Relaxed crystal structures

Ca3Pd4As4 (Immm), relaxed in r2SCAN:
{"group": "Immm", "cell": {"a": 13.953, "b": 7.022, "c": 4.261}, "sites": [["Ca", "2d", 0.5, 0, 0.5], ["Ca", "4e", 0.1238, 0, 0], ["Pd", "8n", 0.3238, 0.1999, 0], ["As", "4f", 0.2205, 0.5, 0], ["As", "4h", 0, 0.1881, 0.5]]}

LaPd3Sb2 (C2/m), relaxed in r2SCAN:
{"group": "C2/m", "cell": {"a": 17.518, "b": 4.377, "c": 10.444, "beta": 106.47}, "sites": [["La", "2a", 0, 0, 0], ["La", "4i", 0.1586, 0, 0.7062], ["Pd", "2d", 0, 0.5, 0.5], ["Pd", "4i", 0.0473, 0, 0.3434], ["Pd", "4i", 0.2157, 0, 0.3832], ["Pd", "4i", 0.3319, 0, 0.0409], ["Pd", "4i", 0.3754, 0, 0.8037], ["Sb", "4i", 0.199, 0, 0.1181], ["Sb", "4i", 0.3586, 0, 0.5452], ["Sb", "4i", 0.4697, 0, 0.2248]]}

Pd2SnSb (P-6m2), relaxed in r2SCAN:
{"group": "P-6m2", "cell": {"a": 4.067, "c": 5.68}, "sites": [["Pd", "2g", 0, 0, 0.25], ["Sn", "1c", "1/3", "2/3", 0], ["Sb", "1f", "2/3", "1/3", 0.5]]}

Pd3Ag4 (R-3m), relaxed in r2SCAN:
{"group": "R-3m", "cell": {"a": 2.836, "c": 48.632}, "sites": [["Pd", "3a", 0, 0, 0], ["Pd", "6c", 0, 0, 0.4281], ["Ag", "6c", 0, 0, 0.142], ["Ag", "6c", 0, 0, 0.286]]}
